Relaxed structures: F-43m ZnSe(110) on P-4m2 AlInP2(100) [zincblende (110)]

1 cell of ZnSe(110) on 1 of AlInP2(100), with [1-10] along [010]; the film is strained by +0.8% and +0.2% in the plane and −0.3% along its normal. The learned potential PET-MAD placed the film on the substrate, for up to three pairs of terminations. DFT then relaxed up to 6 Å on each side of the interface, with the rest of the substrate held and the rest of the film rigid, and the same atoms of each slab alone.

The strained slab of F-43m ZnSe(110) alone (10 Se and 10 Zn atoms), relaxed in r2SCAN+rVV10:
20
Lattice="3.9996 0 0 0 5.688 0 0 0 32" pbc="T T F"
Se 2.003 4.115 6.907
Zn 0.002 5.24 7.534
Zn 2.007 2.821 8.966
Se 0.005 1.396 9.059
Se 2.005 4.221 11.012
Zn 0.007 5.645 11.053
Se 0.005 1.397 13.015
Zn 2.005 2.813 13.015
Se 2.005 4.241 15.005
Zn 0.005 5.657 15.005
Se 0.005 1.397 16.995
Zn 2.005 2.813 16.995
Se 2.005 4.241 18.985
Zn 0.005 5.657 18.985
Zn 2.007 2.804 20.947
Se 0.006 1.379 20.989
Se 2.005 4.243 22.942
Zn 0.007 5.667 23.034
Zn 2.002 2.4 24.466
Se 0.004 1.274 25.093

The interface (5 Al, 5 In, 10 P, 10 Se and 10 Zn atoms), relaxed in r2SCAN+rVV10:
40
Lattice="3.9996 0 0 0 5.688 0 0 0 51.84" pbc="T T F"
P 3.997 1.447 6.771
Al 1.998 2.474 7.445
In 0.002 0.021 8.896
P 2 4.163 9.063
P 0.001 1.526 10.983
Al 2.001 2.829 11.04
In 0 0 13.012
P 2 4.138 13.012
P 0 1.55 15.012
Al 2 2.844 15.012
In 0 0 17.012
P 2 4.138 17.012
P 0 1.55 19.012
Al 2 2.844 19.012
In 3.998 0.002 21.014
P 1.998 4.136 21.001
P 3.996 1.554 23.02
Al 1.997 2.844 22.996
In 3.996 5.613 24.943
P 1.995 4.112 24.983
Zn 1.992 2.855 26.946
Se 3.992 1.413 27.122
Se 1.994 4.208 29.002
Zn 3.995 5.611 29.067
Se 3.992 1.376 31.017
Zn 1.993 2.789 31.004
Se 1.991 4.211 32.991
Zn 3.991 5.626 32.991
Se 3.99 1.367 34.981
Zn 1.991 2.782 34.981
Se 1.991 4.211 36.971
Zn 3.991 5.626 36.971
Se 3.99 1.367 38.961
Zn 1.991 2.782 38.961
Zn 3.993 5.618 40.923
Se 1.992 4.192 40.965
Se 3.991 1.368 42.918
Zn 1.993 2.793 43.01
Zn 3.988 5.214 44.442
Se 1.99 4.087 45.069
